Relaxed surfaces of NbCo2 (Fd-3m)

Miller indices refer to the conventional cell with roughly a = 6.7 Å. A slab's termination, or an adsorbate's site, needn't be the most stable one. Unless it was free, the lattice is the bulk crystal's, which may come from another functional.

A (111) slab (12 Co and 6 Nb atoms, net moment 20.4 μB), relaxed in r2SCAN with the first 6 atoms held:
18
Lattice="4.7927 0 0 -2.3963 4.1506 0 0 0 25.0522" pbc="T T F"
Co 0 1.384 11.303
Co 2.396 1.384 11.303
Co 1.198 3.459 11.303
Nb -1.198 3.459 12.771
Co 3.595 0.692 13.26
Nb 1.198 2.075 13.749
Co 1.198 0.673 7.467
Co -0.017 2.777 7.467
Co 2.413 2.777 7.467
Nb 3.595 0.692 8.764
Co 1.198 2.075 9.401
Nb -1.198 3.459 9.852
Co 0.001 0 15.234
Co 2.396 0 15.234
Co -1.198 2.076 15.234
Nb 1.198 2.075 16.643
Co -1.198 3.459 17.205
Nb 3.595 0.692 17.489

A (311) slab (40 Co and 20 Nb atoms, net moment 66.5 μB), relaxed in r2SCAN:
60
Lattice="4.7927 0 0 0 15.8956 0 0 0 24.9981" pbc="T T F"
Co 3.595 3.337 7.651
Co 3.595 5.511 8.336
Nb 3.595 14.971 8.329
Co 0.026 1.462 8.384
Co 2.371 1.462 8.384
Nb 1.198 6.903 8.352
Co 1.198 13.208 8.425
Co 0.06 9.496 8.5
Co 2.336 9.496 8.5
Nb 1.198 3.961 8.635
Nb 3.595 11.99 8.744
Co 3.595 7.61 9.344
Co 1.198 15.502 9.312
Nb 3.595 3.259 10.19
Nb 1.198 11.209 10.231
Co 2.403 5.798 10.421
Co 4.786 5.798 10.421
Co 0.011 13.747 10.425
Co 2.385 13.747 10.425
Co 1.198 1.829 10.457
Co 3.595 9.76 10.458
Nb 3.595 0.375 10.74
Nb 1.198 8.33 10.766
Co 1.198 3.982 11.441
Co 3.595 11.943 11.454
Nb 3.595 7.563 12.247
Nb 1.198 15.514 12.209
Co 2.398 2.161 12.49
Co 4.791 2.161 12.49
Co 1.198 6.141 12.499
Co 2.398 10.122 12.508
Co 4.791 10.122 12.508
Co 3.595 14.089 12.499
Nb 3.595 4.72 12.751
Nb 1.198 12.665 12.789
Co 3.595 0.34 13.544
Co 1.198 8.301 13.557
Nb 1.198 3.953 14.233
Nb 3.595 11.908 14.258
Co 3.595 2.523 14.54
Co 1.198 10.454 14.541
Co 2.403 6.485 14.577
Co 4.786 6.485 14.577
Co 0.011 14.431 14.574
Co 2.385 14.431 14.574
Nb 1.198 1.074 14.767
Nb 3.595 9.024 14.809
Co 3.595 4.673 15.654
Co 1.198 12.677 15.686
Nb 3.595 0.293 16.254
Nb 1.198 8.322 16.364
Co 0.06 2.786 16.498
Co 2.336 2.786 16.498
Nb 1.198 5.38 16.646
Co 0.026 10.821 16.614
Co 2.371 10.821 16.614
Co 1.198 14.971 16.573
Co 3.595 6.772 16.662
Nb 3.595 13.208 16.669
Co 3.595 8.946 17.347

A (100) slab (32 Co and 16 Nb atoms, net moment 52.3 μB), relaxed in r2SCAN:
48
Lattice="6.7779 0 0 0 6.7779 0 0 0 28.3358" pbc="T T F"
Nb 5.931 0.847 7.794
Co 3.369 0.03 8.273
Co 1.714 1.664 8.273
Co 6.748 3.409 8.273
Co 5.114 5.063 8.273
Nb 4.124 2.654 9.066
Nb 0.959 5.818 9.066
Co 5.086 0.002 9.928
Co 6.776 1.692 9.928
Co 1.703 3.398 9.885
Co 3.38 5.075 9.885
Nb 2.542 0.847 10.771
Nb 5.931 4.236 10.771
Co 5.07 1.708 11.616
Co 3.384 3.394 11.621
Co 1.699 5.079 11.621
Co 0.013 6.765 11.616
Nb 0.853 2.547 12.488
Nb 4.23 5.925 12.488
Co 3.386 1.697 13.317
Co 5.081 3.392 13.317
Co 0.002 5.081 13.317
Co 1.697 6.776 13.317
Nb 5.931 0.847 14.161
Nb 2.542 4.236 14.175
Co 3.391 0.003 15.019
Co 1.692 1.692 15.019
Co 6.775 3.387 15.019
Co 5.086 5.086 15.019
Nb 4.242 2.536 15.848
Nb 0.842 5.936 15.848
Co 5.088 0.005 16.714
Co 6.773 1.69 16.714
Co 1.681 3.376 16.719
Co 3.402 5.096 16.719
Nb 2.542 0.847 17.565
Nb 5.931 4.236 17.565
Co 3.387 3.391 18.408
Co 1.697 5.081 18.408
Co 6.769 0.009 18.451
Co 5.092 1.686 18.451
Nb 0.735 2.429 19.27
Nb 4.348 6.043 19.27
Co 1.725 0.02 20.063
Co 3.359 1.674 20.063
Co 5.103 3.419 20.063
Co 6.758 5.053 20.063
Nb 2.542 4.236 20.542

A (110) slab (20 Co and 10 Nb atoms, net moment 34.4 μB), relaxed in r2SCAN with the first 12 atoms held:
30
Lattice="4.7927 0 0 0 6.7779 0 0 0 25.5636" pbc="T T F"
Nb 1.198 0.847 10.985
Co 0 3.389 10.985
Co 2.396 3.389 10.985
Nb 3.595 5.931 10.985
Co 3.595 1.694 12.183
Co 1.198 5.083 12.183
Co 0 0 13.381
Co 2.396 0 13.381
Nb 1.198 2.542 13.381
Nb 3.595 4.236 13.381
Co 3.595 1.694 14.579
Co 1.198 5.083 14.579
Co 3.595 1.826 7.52
Co 1.198 4.952 7.52
Co 0 0 8.555
Co 2.396 0 8.555
Nb 1.198 2.48 8.622
Nb 3.595 4.298 8.622
Co 3.595 1.71 9.782
Co 1.198 5.067 9.782
Nb 1.198 0.843 15.749
Nb 3.595 5.935 15.749
Co 0 3.389 15.784
Co 2.396 3.389 15.784
Co 3.595 1.764 17.09
Co 1.198 5.014 17.09
Co 0 0 18.014
Co 2.396 0 18.014
Nb 1.198 2.457 18.026
Nb 3.595 4.32 18.026

A (331) slab (56 Co and 28 Nb atoms, net moment 93.7 μB), relaxed in r2SCAN:
84
Lattice="4.7927 0 0 0 20.8909 0 0 0 25.6647" pbc="T T F"
Co 3.595 2.536 7.562
Nb 3.595 6.769 7.888
Nb 1.198 17.344 7.852
Co 0.036 4.418 8.216
Co 2.36 4.418 8.216
Co 3.595 9.755 8.2
Co 1.198 20.227 8.171
Co 0.006 14.893 8.349
Co 2.39 14.893 8.349
Nb 1.198 1.993 8.785
Co 3.595 16.833 8.838
Co 1.198 6.33 8.912
Nb 3.595 12.388 8.852
Nb 3.595 0.232 9.181
Nb 1.198 10.569 9.211
Co 0.004 8.251 9.648
Co 2.393 8.251 9.648
Co 1.198 13.294 9.583
Co 2.4 18.742 9.608
Co 4.789 18.742 9.608
Co 3.595 2.986 9.774
Nb 1.198 16.193 10.311
Nb 3.595 5.761 10.377
Co 3.595 10.136 10.501
Co 1.198 20.618 10.476
Nb 1.198 4.121 10.721
Nb 3.595 14.53 10.68
Co 3.595 17.337 11.234
Co 0.012 1.644 11.284
Co 2.385 1.644 11.284
Co 1.198 6.889 11.314
Co 0.002 12.058 11.253
Co 2.395 12.058 11.253
Nb 3.595 20.09 11.847
Nb 1.198 9.623 11.869
Co 1.198 13.987 12.002
Co 3.595 3.573 12.103
Nb 3.595 8.001 12.242
Nb 1.198 18.456 12.193
Co 1.198 0.275 12.832
Co 3.595 10.72 12.832
Co 0.006 15.935 12.794
Co 2.391 15.935 12.794
Co 0.006 5.506 12.871
Co 2.391 5.506 12.871
Nb 3.595 13.44 13.423
Nb 1.198 2.985 13.472
Co 3.595 17.867 13.562
Co 1.198 7.454 13.663
Nb 3.595 1.35 13.818
Nb 1.198 11.817 13.796
Co 3.595 4.104 14.431
Co 0.002 9.383 14.411
Co 2.395 9.383 14.411
Co 1.198 14.552 14.35
Co 0.012 19.797 14.381
Co 2.385 19.797 14.381
Nb 1.198 17.319 14.944
Nb 3.595 6.91 14.985
Co 1.198 0.822 15.188
Co 3.595 11.304 15.164
Nb 3.595 15.679 15.287
Nb 1.198 5.248 15.354
Co 3.595 18.455 15.89
Co 0.004 13.19 16.017
Co 2.393 13.19 16.017
Co 2.4 2.699 16.057
Co 4.789 2.699 16.057
Co 1.198 8.147 16.081
Nb 3.595 0.318 16.483
Nb 1.198 10.872 16.453
Co 3.595 4.607 16.826
Nb 3.595 9.053 16.812
Co 1.198 15.111 16.753
Nb 1.198 19.448 16.879
Co 0.006 6.548 17.316
Co 2.39 6.548 17.316
Co 0.036 17.022 17.448
Co 2.36 17.022 17.448
Co 1.198 1.214 17.494
Co 3.595 11.686 17.465
Nb 1.198 4.096 17.813
Nb 3.595 14.672 17.776
Co 3.595 18.904 18.103

A (211) slab (64 Co and 32 Nb atoms, net moment 107 μB), relaxed in r2SCAN:
96
Lattice="4.7927 0 0 0 23.4793 0 0 0 25.8483" pbc="T T F"
Co 0.009 2.102 7.493
Co 2.387 2.102 7.493
Co 1.198 0.05 8.114
Co 3.595 5.789 8.126
Co 3.595 17.384 8.137
Nb 1.198 4.498 8.239
Co 1.198 11.842 8.243
Nb 1.198 7.475 8.317
Nb 1.198 16.089 8.28
Nb 1.198 19.09 8.346
Co 2.413 9.845 8.747
Co 4.776 9.845 8.747
Co 2.403 21.52 8.734
Co 4.786 21.52 8.734
Nb 3.595 0.411 9.318
Co 1.198 13.807 9.344
Co 3.595 7.855 9.377
Nb 3.595 12.247 9.404
Co 3.595 19.526 9.354
Co 1.198 1.986 9.481
Nb 3.595 3.415 9.504
Nb 3.595 15.195 9.544
Co 2.408 5.912 10.181
Co 4.781 5.912 10.181
Co 2.406 17.635 10.196
Co 4.783 17.635 10.196
Nb 1.198 11.263 10.774
Co 3.595 21.502 10.837
Nb 1.198 22.973 10.78
Co 1.198 3.95 10.863
Nb 1.198 8.334 10.923
Co 3.595 9.811 10.851
Co 1.198 15.683 10.87
Nb 1.198 20.065 10.918
Co 2.4 1.94 11.511
Co 4.789 1.94 11.511
Co 0.009 13.694 11.478
Co 2.387 13.694 11.478
Nb 3.595 4.404 12.247
Co 3.595 11.75 12.172
Co 3.595 23.459 12.167
Co 1.198 5.882 12.266
Nb 3.595 7.342 12.269
Nb 3.595 16.148 12.275
Co 1.198 17.612 12.291
Nb 3.595 19.056 12.267
Co 0.003 9.797 12.928
Co 2.393 9.797 12.928
Co 2.4 21.508 12.921
Co 4.789 21.508 12.921
Nb 1.198 0.484 13.579
Co 3.595 1.944 13.582
Nb 1.198 3.422 13.602
Nb 1.198 12.25 13.581
Co 3.595 13.694 13.558
Nb 1.198 15.158 13.573
Co 1.198 7.847 13.681
Co 1.198 19.556 13.676
Co 0.003 5.886 14.337
Co 2.393 5.886 14.337
Co 2.406 17.611 14.37
Co 4.783 17.611 14.37
Nb 3.595 11.241 14.93
Nb 3.595 22.972 14.926
Co 3.595 3.876 14.985
Co 1.198 9.804 15.011
Co 3.595 15.623 14.978
Co 1.198 21.495 14.998
Nb 3.595 8.333 15.069
Nb 3.595 20.043 15.074
Co 0.012 1.914 15.667
Co 2.385 1.914 15.667
Co 0.01 13.67 15.652
Co 2.386 13.67 15.652
Nb 1.198 4.412 16.344
Nb 1.198 16.11 16.304
Co 3.595 5.84 16.367
Nb 1.198 19.059 16.444
Nb 1.198 7.415 16.53
Co 1.198 11.78 16.494
Co 3.595 17.499 16.504
Co 1.198 23.451 16.471
Co 0.007 9.786 17.114
Co 2.389 9.786 17.114
Co 0.017 21.461 17.102
Co 2.379 21.461 17.102
Nb 3.595 0.351 17.531
Nb 3.595 12.216 17.502
Nb 3.595 3.328 17.609
Nb 3.595 15.217 17.568
Co 3.595 19.463 17.605
Co 1.198 2.037 17.723
Co 3.595 7.776 17.734
Co 1.198 13.921 17.711
Co 2.406 5.724 18.355
Co 4.784 5.724 18.355

A (210) slab (56 Co and 28 Nb atoms, net moment 93.8 μB), relaxed in r2SCAN:
84
Lattice="8.3012 0 0 -2.7671 12.3747 0 0 0 25.3891" pbc="T T F"
Co 3.414 0.111 7.513
Co 7.55 0.142 7.626
Nb 2.837 10.838 7.965
Nb -0.047 4.594 8.085
Co 5.682 10.482 8.111
Co 5.551 1.223 8.256
Co 2.699 4.47 8.274
Co 0.169 7.362 8.366
Nb 5.432 3.843 8.641
Nb 0.009 10.165 8.582
Co 3.426 2.13 8.842
Co 7.6 2.2 8.821
Co 2.173 8.342 8.826
Co 6.28 8.321 8.896
Nb 1.349 0.373 9.246
Nb 4.255 6.578 9.293
Co 6.87 6.16 9.531
Co 1.385 3.026 9.605
Co 4.199 9.27 9.565
Co 1.364 12.332 9.663
Nb 1.446 5.898 10.059
Nb 4.18 12.09 10.082
Co -0.694 4.014 10.423
Co 3.465 4.011 10.424
Co -2.065 10.236 10.412
Co 2.105 10.185 10.403
Nb -0.005 8.343 10.797
Nb 5.504 2.151 10.863
Co 5.541 4.963 11.148
Co 2.794 8.049 11.143
Co -0.011 1.867 11.186
Co -0.003 11.121 11.16
Nb 2.742 1.5 11.563
Nb 5.548 7.75 11.564
Co -0.688 5.877 11.91
Co 3.48 5.896 11.907
Co -2.078 12.081 11.941
Co 2.076 12.05 11.955
Nb 1.377 4.005 12.311
Nb 4.141 10.206 12.313
Co 6.912 0.616 12.72
Co 4.151 3.712 12.695
Co 1.389 6.809 12.669
Co -1.384 9.9 12.695
Nb 6.924 3.42 13.078
Nb 1.393 9.593 13.076
Co -0.689 7.718 13.449
Co 3.458 7.749 13.434
Co 0.688 1.548 13.479
Co 4.821 1.529 13.482
Nb 5.56 5.924 13.826
Nb -0.013 12.049 13.825
Co 2.76 2.462 14.241
Co 0.011 5.558 14.203
Co 5.537 8.678 14.229
Co 2.74 11.75 14.246
Nb 2.798 5.274 14.526
Nb 5.539 11.456 14.592
Co 0.694 3.411 14.966
Co 4.836 3.414 14.965
Co -0.702 9.563 14.977
Co 3.429 9.614 14.987
Nb 6.855 1.527 15.33
Nb 1.354 7.709 15.307
Co 4.17 7.467 15.726
Co 6.916 4.399 15.784
Co 1.335 10.53 15.824
Co 1.431 1.265 15.858
Nb 4.047 0.847 16.096
Nb -1.349 7.052 16.143
Co 4.875 5.295 16.547
Co -0.746 11.478 16.493
Co 0.701 5.224 16.568
Co 3.361 11.457 16.563
Nb 2.869 3.582 16.748
Nb 5.525 9.635 16.807
Co 8.132 0.063 17.023
Co 5.602 2.955 17.115
Co 2.751 6.202 17.133
Nb 0.047 2.83 17.304
Co -0.148 9.317 17.278
Nb 2.697 8.961 17.424
Co 0.751 7.283 17.764
Co 4.887 7.314 17.876
